Relaxed structures: R-3c LaAlO3(11-20) on Fdd2 Au2O3(010)

2 cells of LaAlO3(11-20) on 4 of Au2O3(010), with [2-201] along [001]; the film is strained by +1.8% and −1.3% in the plane and −0.2% along its normal. The learned potential PET-MAD placed the film on the substrate, for up to three pairs of terminations. DFT then relaxed up to 6 Å on each side of the interface, with the rest of the substrate held and the rest of the film rigid, and the same atoms of each slab alone.

The interface (28 Al, 56 Au, 28 La and 168 O atoms), relaxed in r2SCAN+rVV10:
280
Lattice="-7.6936 0 0 0 -10.5419 0 0 0 53.76" pbc="T T F"
O -4.677 -7.88 6.609
O -0.831 -7.88 6.609
O -6.601 -2.609 6.609
O -2.754 -2.609 6.609
Au -7.131 -9.151 7.123
Au -3.284 -9.151 7.123
Au -5.208 -3.88 7.123
Au -1.361 -3.88 7.123
O -3.851 -5.275 7.389
O -0.004 -5.275 7.389
O -5.774 -0.004 7.389
O -1.927 -0.004 7.389
Au -5.006 -6.694 8.127
Au -1.159 -6.694 8.127
Au -6.929 -1.423 8.127
Au -3.083 -1.423 8.127
O -6.367 -8.088 8.749
O -2.52 -8.088 8.749
O -4.443 -2.818 8.749
O -0.597 -2.818 8.749
O -5.314 -5.454 9.764
O -1.467 -5.454 9.764
O -7.237 -0.183 9.764
O -3.391 -0.183 9.764
Au -5.818 -9.307 10.247
Au -1.972 -9.307 10.247
Au -3.895 -4.036 10.247
Au -0.048 -4.036 10.247
O -4.562 -7.913 10.836
O -0.716 -7.913 10.836
O -6.486 -2.642 10.836
O -2.639 -2.642 10.836
Au -5.796 -6.505 11.408
Au -1.95 -6.505 11.408
Au -3.873 -1.234 11.408
Au -0.026 -1.234 11.408
O -5.288 -10.35 11.884
O -1.442 -10.35 11.884
O -7.212 -5.079 11.884
O -3.365 -5.079 11.884
O -6.25 -7.715 12.983
O -2.403 -7.715 12.983
O -4.327 -2.444 12.983
O -0.48 -2.444 12.983
Au -4.83 -9.141 13.453
Au -0.983 -9.141 13.453
Au -6.753 -3.87 13.453
Au -2.907 -3.87 13.453
O -5.51 -5.271 14.041
O -1.663 -5.271 14.041
O -7.433 0 14.041
O -3.586 0 14.041
Au -6.753 -6.672 14.629
Au -2.907 -6.672 14.629
Au -4.83 -1.401 14.629
Au -0.983 -1.401 14.629
O -4.327 -8.098 15.099
O -0.48 -8.098 15.099
O -6.25 -2.827 15.099
O -2.403 -2.827 15.099
O -7.212 -5.463 16.198
O -3.365 -5.463 16.198
O -5.288 -0.192 16.198
O -1.442 -0.192 16.198
Au -3.868 -9.307 16.669
Au -0.021 -9.307 16.669
Au -5.792 -4.037 16.669
Au -1.945 -4.037 16.669
O -6.472 -7.907 17.256
O -2.625 -7.907 17.256
O -4.548 -2.635 17.256
O -0.701 -2.635 17.256
Au -3.868 -6.505 17.844
Au -0.021 -6.505 17.844
Au -5.792 -1.234 17.844
Au -1.945 -1.234 17.844
O -7.212 -10.35 18.315
O -3.365 -10.35 18.315
O -5.288 -5.079 18.315
O -1.442 -5.079 18.315
O -4.327 -7.715 19.413
O -0.48 -7.715 19.413
O -6.25 -2.444 19.413
O -2.403 -2.444 19.413
Au -6.753 -9.141 19.884
Au -2.907 -9.141 19.884
Au -4.83 -3.87 19.884
Au -0.983 -3.87 19.884
O -7.433 -5.271 20.472
O -3.586 -5.271 20.472
O -5.51 0 20.472
O -1.663 0 20.472
Au -4.83 -6.672 21.059
Au -0.983 -6.672 21.059
Au -6.753 -1.401 21.059
Au -2.907 -1.401 21.059
O -6.25 -8.098 21.53
O -2.403 -8.098 21.53
O -4.327 -2.827 21.53
O -0.48 -2.827 21.53
O -5.288 -5.463 22.629
O -1.442 -5.463 22.629
O -7.212 -0.192 22.629
O -3.365 -0.192 22.629
Au -5.808 -9.317 23.092
Au -1.958 -9.323 23.081
Au -3.869 -4.021 23.113
Au -0.016 -4.029 23.108
O -0.719 -7.916 23.638
O -4.567 -7.915 23.655
O -6.475 -2.636 23.713
O -2.646 -2.623 23.73
Au -5.79 -6.503 24.233
Au -1.948 -6.511 24.221
Au -0.04 -1.256 24.291
Au -3.895 -1.234 24.308
O -5.35 -10.37 24.741
O -1.503 -10.391 24.715
O -7.169 -5.062 24.747
O -3.332 -5.052 24.749
O -2.442 -7.759 25.691
O -6.282 -7.732 25.717
O -4.323 -2.463 25.917
O -0.474 -2.515 25.878
Au -1.031 -9.172 26.271
Au -4.878 -9.138 26.299
Au -6.763 -3.946 26.398
Au -2.9 -3.922 26.397
O -1.561 -5.311 26.789
O -5.423 -5.311 26.926
O -0.012 -0.107 26.964
O -3.904 -0.056 27.1
Au -6.658 -6.787 27.415
Au -2.746 -6.771 27.37
Au -1.279 -1.524 27.447
Au -5.194 -1.49 27.462
O -4.157 -8.152 27.897
O -0.348 -8.202 27.894
O -6.281 -3.056 28.156
O -2.39 -3.073 28.203
O -2.19 -0.531 28.944
O -6.174 -0.524 28.984
O -2.589 -5.811 29.1
O -6.615 -5.819 29.153
La -4.545 -4.497 29.527
La -4.281 -9.838 29.767
La -0.461 -9.776 29.966
La -0.692 -4.527 30.076
O -4.383 -1.975 30.061
O -0.534 -2.072 30.246
Al -6.322 -1.912 30.198
Al -2.499 -1.898 30.159
O -4.481 -7.048 30.267
O -0.618 -7.32 30.393
Al -6.351 -7.105 30.394
Al -2.573 -7.078 30.369
O -6.198 -8.771 31.086
O -6.207 -3.509 31.118
O -2.652 -8.663 31.207
O -2.604 -3.375 31.257
O -2.562 -0.682 31.496
O -6.316 -0.802 31.631
O -2.479 -5.952 31.678
O -6.38 -6.07 31.798
O -0.571 -9.744 32.588
Al -6.332 -9.829 32.736
Al -2.509 -9.837 32.724
O -0.573 -4.434 32.653
La -4.397 -1.937 32.743
La -4.42 -7.159 32.827
Al -6.344 -4.523 32.77
Al -2.52 -4.528 32.784
La -0.595 -1.867 32.807
O -4.43 -9.825 32.902
La -0.614 -7.137 32.885
O -4.433 -4.535 32.952
O -6.413 -8.354 33.957
O -6.421 -3.059 33.953
O -2.437 -8.484 34.092
O -2.434 -3.196 34.105
O -2.375 -0.577 34.09
O -2.389 -5.823 34.157
O -6.477 -0.431 34.244
O -6.463 -5.686 34.294
O -4.431 -7.153 35.312
O -4.431 -1.882 35.312
La -0.583 -9.787 35.449
La -0.583 -4.516 35.449
La -4.429 -9.788 35.456
Al -6.355 -7.152 35.452
Al -2.508 -7.152 35.452
La -4.429 -4.517 35.456
Al -6.355 -1.881 35.452
Al -2.508 -1.881 35.452
O -0.584 -7.149 35.592
O -0.584 -1.878 35.592
O -6.257 -8.565 36.691
O -2.612 -5.74 36.692
O -6.257 -3.294 36.691
O -2.612 -0.469 36.692
O -2.608 -8.374 36.883
O -6.254 -5.931 36.884
O -2.608 -3.104 36.883
O -6.254 -0.66 36.884
O -0.585 -9.788 37.982
O -0.585 -4.518 37.982
Al -6.355 -9.788 38.122
Al -2.508 -9.787 38.122
La -4.429 -7.152 38.119
La -0.582 -7.152 38.126
Al -6.355 -4.517 38.122
Al -2.508 -4.516 38.122
La -4.429 -1.881 38.119
La -0.582 -1.881 38.126
O -4.431 -9.785 38.261
O -4.431 -4.514 38.261
O -6.459 -8.375 39.362
O -2.41 -5.93 39.361
O -6.459 -3.104 39.362
O -2.41 -0.659 39.361
O -2.407 -8.566 39.554
O -6.455 -5.739 39.553
O -2.407 -3.295 39.554
O -6.455 -0.468 39.553
O -4.431 -7.153 40.651
O -4.431 -1.882 40.651
La -4.429 -9.788 40.796
La -0.583 -9.787 40.789
Al -6.355 -7.152 40.792
Al -2.508 -7.152 40.792
La -4.429 -4.517 40.796
La -0.583 -4.516 40.789
Al -6.355 -1.881 40.792
Al -2.508 -1.881 40.792
O -0.584 -7.149 40.931
O -0.584 -1.878 40.931
O -2.592 -5.694 41.973
O -2.592 -0.423 41.973
O -6.264 -8.483 42.115
O -6.261 -5.842 42.118
O -6.264 -3.212 42.115
O -6.261 -0.571 42.118
O -2.608 -8.346 42.252
O -2.608 -3.075 42.252
O -0.588 -9.742 43.348
O -0.588 -4.471 43.348
La -0.554 -7.194 43.437
La -0.554 -1.923 43.437
Al -6.348 -9.795 43.462
Al -2.514 -9.781 43.464
La -4.449 -7.168 43.451
Al -6.348 -4.524 43.462
Al -2.514 -4.51 43.464
La -4.449 -1.897 43.451
O -4.429 -9.805 43.577
O -4.429 -4.534 43.577
O -2.421 -6.001 44.552
O -6.462 -5.913 44.644
O -2.421 -0.73 44.552
O -6.462 -0.642 44.644
O -6.396 -8.519 44.908
O -6.396 -3.248 44.908
O -2.465 -8.602 45.012
O -2.465 -3.331 45.012
Al -2.479 -7.032 46.027
Al -2.479 -1.761 46.027
O -4.44 -7.255 46.114
Al -6.378 -7.007 46.056
O -4.44 -1.984 46.114
Al -6.378 -1.736 46.056
La -4.429 -9.879 46.197
La -0.575 -9.882 46.211
La -4.429 -4.608 46.197
La -0.575 -4.611 46.211
O -0.572 -7.306 46.271
O -0.572 -2.035 46.271
O -2.516 -5.564 47.113
O -2.516 -0.293 47.113
O -6.333 -5.542 47.168
O -6.333 -0.271 47.168

The strained slab of R-3c LaAlO3(11-20) alone (28 Al, 28 La and 84 O atoms), relaxed in r2SCAN+rVV10:
140
Lattice="-7.6936 0 0 0 -10.5419 0 0 0 32" pbc="T T F"
O -6.36 -5.589 7.007
O -2.481 -5.573 6.951
O -6.36 -0.318 7.007
O -2.481 -0.302 6.951
La -4.416 -9.885 7.885
La -0.579 -9.88 7.9
O -4.415 -7.325 7.851
La -4.416 -4.614 7.885
La -0.579 -4.609 7.9
O -4.415 -2.054 7.851
O -0.586 -7.279 8.005
O -0.586 -2.008 8.004
Al -6.319 -7.046 8.088
Al -2.526 -7.024 8.06
Al -6.319 -1.775 8.088
Al -2.526 -1.753 8.06
O -6.304 -8.622 9.096
O -6.304 -3.351 9.096
O -2.542 -8.55 9.185
O -2.542 -3.279 9.185
O -2.608 -5.945 9.474
O -2.608 -0.674 9.475
O -6.26 -6.025 9.565
O -6.26 -0.754 9.565
O -0.575 -9.825 10.523
O -0.575 -4.554 10.523
Al -6.356 -9.803 10.65
Al -2.493 -9.82 10.651
La -4.404 -7.213 10.678
La -0.597 -7.188 10.659
Al -6.356 -4.532 10.65
Al -2.493 -4.549 10.651
La -4.404 -1.942 10.678
La -0.597 -1.917 10.659
O -4.428 -9.761 10.762
O -4.428 -4.49 10.762
O -6.451 -8.364 11.858
O -6.451 -3.093 11.858
O -2.405 -8.502 11.993
O -2.405 -5.862 12
O -2.405 -3.231 11.993
O -2.406 -0.591 12
O -6.429 -5.714 12.142
O -6.429 -0.443 12.142
O -4.425 -7.176 13.19
O -4.425 -1.905 13.19
La -4.423 -9.811 13.334
La -0.577 -9.81 13.327
Al -6.349 -7.175 13.33
Al -2.502 -7.175 13.33
La -4.423 -4.54 13.334
La -0.577 -4.539 13.327
Al -6.349 -1.904 13.33
Al -2.502 -1.904 13.33
O -0.578 -7.172 13.47
O -0.578 -1.901 13.47
O -6.251 -8.588 14.569
O -2.606 -5.763 14.57
O -6.251 -3.317 14.569
O -2.606 -0.492 14.57
O -2.602 -8.397 14.761
O -6.248 -5.954 14.762
O -2.602 -3.127 14.761
O -6.248 -0.683 14.762
O -0.578 -9.811 15.86
O -0.578 -4.54 15.86
Al -6.349 -9.811 16
Al -2.502 -9.81 16
La -4.423 -7.174 15.997
La -0.576 -7.175 16.004
Al -6.349 -4.54 16
Al -2.502 -4.539 16
La -4.423 -1.903 15.997
La -0.576 -1.904 16.004
O -4.425 -9.807 16.139
O -4.425 -4.537 16.139
O -6.453 -8.398 17.24
O -2.404 -5.953 17.239
O -6.453 -3.127 17.24
O -2.404 -0.682 17.239
O -2.401 -8.589 17.432
O -6.449 -5.762 17.431
O -2.401 -3.318 17.432
O -6.449 -0.491 17.431
O -4.425 -7.176 18.529
O -4.425 -1.905 18.529
La -4.423 -9.811 18.674
La -0.577 -9.81 18.667
Al -6.349 -7.175 18.67
Al -2.502 -7.175 18.67
La -4.423 -4.54 18.674
La -0.577 -4.539 18.667
Al -6.349 -1.904 18.67
Al -2.502 -1.904 18.67
O -0.578 -7.172 18.809
O -0.578 -1.901 18.809
O -2.585 -5.717 19.851
O -2.585 -0.446 19.851
O -6.257 -8.506 19.993
O -6.254 -5.865 19.996
O -6.257 -3.235 19.993
O -6.254 -0.594 19.996
O -2.602 -8.369 20.13
O -2.602 -3.098 20.13
O -0.581 -9.765 21.226
O -0.581 -4.494 21.226
Al -6.342 -9.818 21.34
Al -2.508 -9.804 21.341
La -4.443 -7.191 21.329
La -0.548 -7.217 21.315
Al -6.342 -4.547 21.34
Al -2.508 -4.533 21.341
La -4.443 -1.919 21.329
La -0.548 -1.946 21.315
O -4.423 -9.828 21.455
O -4.423 -4.557 21.455
O -2.415 -6.024 22.43
O -2.415 -0.753 22.43
O -6.455 -5.936 22.522
O -6.455 -0.665 22.522
O -6.39 -8.542 22.786
O -6.39 -3.271 22.786
O -2.459 -8.625 22.89
O -2.459 -3.354 22.89
Al -2.472 -7.055 23.905
Al -6.372 -7.03 23.934
Al -6.372 -1.759 23.934
Al -2.472 -1.784 23.905
O -4.434 -7.278 23.992
O -4.434 -2.007 23.992
La -4.423 -9.902 24.075
La -0.569 -9.905 24.089
O -0.566 -7.329 24.149
La -4.423 -4.631 24.075
La -0.569 -4.634 24.089
O -0.566 -2.058 24.149
O -6.327 -5.564 25.046
O -2.51 -5.587 24.991
O -6.327 -0.293 25.046
O -2.51 -0.316 24.991

The interface (28 Al, 56 Au, 28 La and 168 O atoms), relaxed in r2SCAN+rVV10:
280
Lattice="-7.6936 0 0 0 -10.5419 0 0 0 53.76" pbc="T T F"
O -4.677 -7.88 6.618
O -0.831 -7.88 6.618
O -6.601 -2.609 6.618
O -2.754 -2.609 6.618
Au -7.131 -9.151 7.132
Au -3.284 -9.151 7.132
Au -5.208 -3.88 7.132
Au -1.361 -3.88 7.132
O -3.851 -5.275 7.398
O -0.004 -5.275 7.398
O -5.774 -0.004 7.398
O -1.927 -0.004 7.398
Au -5.006 -6.694 8.136
Au -1.159 -6.694 8.136
Au -6.929 -1.423 8.136
Au -3.083 -1.423 8.136
O -6.367 -8.088 8.758
O -2.52 -8.088 8.758
O -4.443 -2.818 8.758
O -0.597 -2.818 8.758
O -5.314 -5.454 9.773
O -1.467 -5.454 9.773
O -7.237 -0.183 9.773
O -3.391 -0.183 9.773
Au -5.818 -9.307 10.256
Au -1.972 -9.307 10.256
Au -3.895 -4.036 10.256
Au -0.048 -4.036 10.256
O -4.562 -7.913 10.844
O -0.716 -7.913 10.844
O -6.486 -2.642 10.844
O -2.639 -2.642 10.844
Au -5.796 -6.505 11.417
Au -1.95 -6.505 11.417
Au -3.873 -1.234 11.417
Au -0.026 -1.234 11.417
O -5.288 -10.35 11.893
O -1.442 -10.35 11.893
O -7.212 -5.079 11.893
O -3.365 -5.079 11.893
O -6.25 -7.715 12.991
O -2.403 -7.715 12.991
O -4.327 -2.444 12.991
O -0.48 -2.444 12.991
Au -4.83 -9.141 13.462
Au -0.983 -9.141 13.462
Au -6.753 -3.87 13.462
Au -2.907 -3.87 13.462
O -5.51 -5.271 14.05
O -1.663 -5.271 14.05
O -7.433 0 14.05
O -3.586 0 14.05
Au -6.753 -6.672 14.637
Au -2.907 -6.672 14.637
Au -4.83 -1.401 14.637
Au -0.983 -1.401 14.637
O -4.327 -8.098 15.108
O -0.48 -8.098 15.108
O -6.25 -2.827 15.108
O -2.403 -2.827 15.108
O -7.212 -5.463 16.207
O -3.365 -5.463 16.207
O -5.288 -0.192 16.207
O -1.442 -0.192 16.207
Au -3.868 -9.307 16.677
Au -0.021 -9.307 16.677
Au -5.792 -4.037 16.677
Au -1.945 -4.037 16.677
O -6.472 -7.907 17.265
O -2.625 -7.907 17.265
O -4.548 -2.635 17.265
O -0.701 -2.635 17.265
Au -3.868 -6.505 17.853
Au -0.021 -6.505 17.853
Au -5.792 -1.234 17.853
Au -1.945 -1.234 17.853
O -7.212 -10.35 18.323
O -3.365 -10.35 18.323
O -5.288 -5.079 18.323
O -1.442 -5.079 18.323
O -4.327 -7.715 19.422
O -0.48 -7.715 19.422
O -6.25 -2.444 19.422
O -2.403 -2.444 19.422
Au -6.753 -9.141 19.893
Au -2.907 -9.141 19.893
Au -4.83 -3.87 19.893
Au -0.983 -3.87 19.893
O -7.433 -5.271 20.48
O -3.586 -5.271 20.48
O -5.51 0 20.48
O -1.663 0 20.48
Au -4.83 -6.672 21.068
Au -0.983 -6.672 21.068
Au -6.753 -1.401 21.068
Au -2.907 -1.401 21.068
O -6.25 -8.098 21.539
O -2.403 -8.098 21.539
O -4.327 -2.827 21.539
O -0.48 -2.827 21.539
O -5.288 -5.463 22.638
O -1.442 -5.463 22.638
O -7.212 -0.192 22.638
O -3.365 -0.192 22.638
Au -5.795 -9.293 23.112
Au -1.946 -9.296 23.116
Au -3.877 -4.056 23.098
Au -0.045 -4.045 23.106
O -4.577 -7.885 23.724
O -0.715 -7.905 23.733
O -6.498 -2.647 23.673
O -2.644 -2.647 23.659
Au -3.879 -1.24 24.221
Au -0.034 -1.237 24.241
Au -5.833 -6.5 24.3
Au -1.962 -6.515 24.315
O -5.263 -10.329 24.735
O -1.421 -10.341 24.743
O -3.411 -5.124 24.745
O -7.292 -5.106 24.763
O -4.401 -2.454 25.696
O -0.544 -2.474 25.722
O -6.288 -7.728 25.869
O -2.376 -7.709 25.945
Au -6.826 -3.872 26.312
Au -3.032 -3.882 26.311
Au -4.841 -9.161 26.357
Au -1.002 -9.227 26.391
O -3.495 -10.506 26.826
O -7.39 -0.08 26.933
O -5.828 -5.323 27.158
O -1.977 -5.264 27.228
Au -1.01 -1.499 27.396
Au -4.705 -1.416 27.363
Au -7.009 -6.87 27.531
Au -3.23 -6.756 27.524
O -6.064 -2.796 27.839
O -2.568 -2.756 27.842
O -0.493 -8.391 28.132
O -4.393 -8.297 28.129
O -4.183 -5.796 29.042
O -1.024 -0.532 29.149
O -4.635 -0.501 29.15
O -7.616 -6.197 29.299
O -0.571 -3.305 29.305
La -6.627 -9.827 29.557
La -6.299 -4.259 29.666
La -2.42 -4.251 29.933
La -2.768 -9.867 30.145
Al -4.306 -7.009 30.329
O -2.568 -7.328 30.45
Al -0.676 -1.847 30.411
O -6.502 -1.644 30.402
Al -0.846 -7.073 30.481
O -2.782 -1.947 30.488
Al -4.647 -1.698 30.526
O -4.989 -8.477 31.018
O -0.301 -8.513 31.284
O -4.787 -3.262 31.42
O -4.742 -5.906 31.639
O -0.699 -5.85 31.738
O -0.815 -0.509 31.695
O -0.663 -3.067 31.773
O -4.524 -0.51 31.785
O -2.687 -9.444 32.677
O -2.702 -4.412 32.797
Al -0.709 -9.663 32.857
Al -4.616 -4.447 32.873
La -6.566 -1.81 32.947
Al -4.596 -9.728 32.97
La -6.479 -7.071 32.956
Al -0.73 -4.418 32.957
La -2.622 -1.826 32.981
O -6.487 -9.72 33.142
La -2.662 -6.966 33.073
O -6.515 -4.484 33.157
O -0.81 -8.258 34.128
O -4.524 -8.332 34.22
O -4.468 -5.749 34.258
O -4.525 -3.087 34.255
O -0.837 -3.059 34.292
O -4.401 -0.417 34.323
O -0.886 -0.358 34.344
O -0.881 -5.659 34.378
O -6.515 -7.037 35.478
O -6.515 -1.766 35.478
La -6.518 -9.673 35.622
La -2.671 -9.674 35.615
Al -4.592 -7.038 35.618
Al -0.745 -7.037 35.618
La -6.518 -4.402 35.622
La -2.671 -4.403 35.615
Al -4.592 -1.767 35.618
Al -0.745 -1.766 35.618
O -2.669 -7.04 35.758
O -2.669 -1.77 35.758
O -0.641 -8.45 36.858
O -4.69 -5.624 36.857
O -0.641 -3.179 36.858
O -4.69 -0.353 36.857
O -4.693 -8.259 37.05
O -0.645 -5.815 37.049
O -4.693 -2.988 37.05
O -0.645 -0.544 37.049
O -2.669 -9.672 38.148
O -2.669 -4.401 38.148
Al -4.592 -9.673 38.288
Al -0.745 -9.673 38.288
La -6.517 -7.038 38.285
La -2.671 -7.037 38.292
Al -4.592 -4.402 38.288
Al -0.745 -4.402 38.288
La -6.517 -1.767 38.285
La -2.671 -1.767 38.292
O -6.516 -9.676 38.428
O -6.516 -4.405 38.428
O -0.843 -8.26 39.527
O -4.488 -5.814 39.528
O -0.843 -2.989 39.527
O -4.488 -0.543 39.528
O -4.492 -8.45 39.719
O -0.846 -5.623 39.72
O -4.492 -3.18 39.719
O -0.846 -0.353 39.72
O -6.515 -7.037 40.818
O -6.515 -1.766 40.818
La -6.518 -9.673 40.962
La -2.671 -9.674 40.955
Al -4.592 -7.038 40.958
Al -0.745 -7.037 40.958
La -6.518 -4.402 40.962
La -2.671 -4.403 40.955
Al -4.592 -1.767 40.958
Al -0.745 -1.766 40.958
O -2.669 -7.04 41.097
O -2.669 -1.77 41.097
O -4.701 -8.409 42.231
O -0.634 -5.667 42.231
O -4.701 -3.139 42.231
O -0.634 -0.396 42.231
O -0.665 -8.315 42.34
O -4.668 -5.761 42.34
O -0.665 -3.044 42.34
O -4.668 -0.49 42.34
O -2.669 -9.674 43.526
O -2.669 -4.403 43.526
Al -4.6 -9.659 43.631
Al -0.737 -9.688 43.632
La -6.519 -7.036 43.616
La -2.672 -7.036 43.615
Al -4.6 -4.388 43.631
Al -0.737 -4.417 43.632
La -6.519 -1.765 43.616
La -2.672 -1.765 43.615
O -6.516 -9.675 43.746
O -6.516 -4.404 43.746
O -4.521 -8.22 44.74
O -0.814 -5.858 44.738
O -4.521 -2.949 44.74
O -0.814 -0.587 44.738
O -0.797 -8.453 45.196
O -4.539 -5.623 45.194
O -0.797 -3.182 45.196
O -4.539 -0.352 45.194
Al -4.572 -7.245 46.223
Al -0.764 -6.832 46.224
Al -4.572 -1.974 46.223
Al -0.764 -1.561 46.224
O -6.515 -7.038 46.27
O -6.515 -1.767 46.27
La -6.518 -9.672 46.358
La -2.67 -9.671 46.397
O -2.669 -7.038 46.402
La -6.518 -4.402 46.358
La -2.67 -4.4 46.397
O -2.669 -1.767 46.402
O -4.615 -8.699 47.323
O -0.727 -5.38 47.324
O -4.615 -3.428 47.323
O -0.727 -0.108 47.324

The strained slab of R-3c LaAlO3(11-20) alone (28 Al, 28 La and 84 O atoms), relaxed in r2SCAN+rVV10:
140
Lattice="-7.6936 0 0 0 -10.5419 0 0 0 32" pbc="T T F"
O -0.888 -8.88 6.958
O -4.696 -5.583 6.959
O -0.888 -3.608 6.958
O -4.696 -0.312 6.959
La -6.639 -9.867 7.872
La -2.792 -9.867 7.909
O -6.639 -7.231 7.887
La -6.64 -4.595 7.873
La -2.793 -4.596 7.909
O -6.639 -1.96 7.887
O -2.792 -7.232 8.013
O -2.792 -1.96 8.013
Al -0.848 -7.439 8.058
Al -4.737 -7.023 8.058
Al -0.848 -2.168 8.058
Al -4.737 -1.752 8.058
O -4.765 -8.65 9.073
O -0.82 -5.813 9.074
O -4.765 -3.379 9.073
O -0.82 -0.542 9.074
O -0.801 -8.408 9.542
O -4.782 -6.055 9.542
O -0.801 -3.137 9.542
O -4.782 -0.783 9.542
O -2.792 -9.866 10.522
O -2.792 -4.595 10.522
O -6.639 -9.868 10.746
Al -4.705 -9.886 10.65
Al -0.879 -9.847 10.65
La -6.64 -7.231 10.667
La -2.793 -7.231 10.661
O -6.639 -4.597 10.745
Al -4.705 -4.615 10.65
Al -0.879 -4.576 10.65
La -6.64 -1.96 10.667
La -2.793 -1.96 10.661
O -4.638 -8.507 11.935
O -0.948 -5.955 11.935
O -4.638 -3.236 11.935
O -0.948 -0.684 11.935
O -0.978 -8.6 12.051
O -4.603 -5.862 12.05
O -0.977 -3.329 12.051
O -4.603 -0.591 12.05
O -6.638 -7.229 13.19
O -6.638 -1.959 13.19
La -6.641 -9.866 13.334
La -2.794 -9.867 13.327
Al -4.715 -7.231 13.33
Al -0.868 -7.23 13.33
La -6.641 -4.595 13.334
La -2.794 -4.596 13.327
Al -4.715 -1.96 13.33
Al -0.868 -1.959 13.33
O -2.792 -7.233 13.47
O -2.792 -1.962 13.47
O -0.764 -8.643 14.57
O -4.813 -5.817 14.569
O -0.764 -3.372 14.57
O -4.813 -0.546 14.569
O -4.816 -8.452 14.762
O -0.768 -6.008 14.761
O -4.816 -3.181 14.762
O -0.768 -0.737 14.761
O -2.792 -9.865 15.86
O -2.792 -4.594 15.86
Al -4.715 -9.866 16
Al -0.868 -9.866 16
La -6.64 -7.231 15.997
La -2.794 -7.23 16.004
Al -4.715 -4.595 16
Al -0.868 -4.595 16
La -6.64 -1.96 15.997
La -2.794 -1.959 16.004
O -6.639 -9.869 16.139
O -6.639 -4.598 16.139
O -0.966 -8.453 17.239
O -4.611 -6.007 17.24
O -0.966 -3.182 17.239
O -4.611 -0.736 17.24
O -4.615 -8.643 17.431
O -0.969 -5.816 17.432
O -4.615 -3.373 17.431
O -0.969 -0.545 17.432
O -6.638 -7.229 18.529
O -6.638 -1.959 18.529
La -6.641 -9.866 18.674
La -2.794 -9.867 18.667
Al -4.715 -7.231 18.67
Al -0.868 -7.23 18.67
La -6.641 -4.595 18.674
La -2.794 -4.596 18.667
Al -4.715 -1.96 18.67
Al -0.868 -1.959 18.67
O -2.792 -7.233 18.809
O -2.792 -1.962 18.809
O -4.824 -8.602 19.943
O -0.757 -5.86 19.943
O -4.824 -3.332 19.943
O -0.757 -0.589 19.943
O -0.788 -8.508 20.051
O -4.791 -5.954 20.052
O -0.788 -3.237 20.051
O -4.791 -0.683 20.052
O -2.792 -9.867 21.238
O -2.792 -4.596 21.238
Al -4.723 -9.852 21.343
Al -0.86 -9.881 21.344
La -6.642 -7.229 21.328
La -2.795 -7.229 21.327
Al -4.723 -4.581 21.343
Al -0.86 -4.61 21.344
La -6.642 -1.958 21.328
La -2.795 -1.958 21.327
O -6.639 -9.867 21.457
O -6.639 -4.596 21.457
O -4.644 -8.413 22.452
O -0.937 -6.051 22.45
O -4.644 -3.142 22.452
O -0.937 -0.78 22.45
O -0.92 -8.646 22.908
O -4.662 -5.816 22.906
O -0.92 -3.375 22.908
O -4.662 -0.545 22.906
Al -4.695 -7.438 23.935
Al -0.887 -7.025 23.936
Al -4.695 -2.167 23.935
Al -0.887 -1.754 23.936
O -6.638 -7.231 23.982
O -6.638 -1.96 23.982
La -6.641 -9.865 24.07
La -2.793 -9.864 24.109
O -2.792 -7.231 24.113
La -6.641 -4.594 24.07
La -2.793 -4.593 24.109
O -2.792 -1.96 24.113
O -4.738 -8.892 25.035
O -0.85 -5.572 25.036
O -4.738 -3.621 25.035
O -0.85 -0.301 25.036
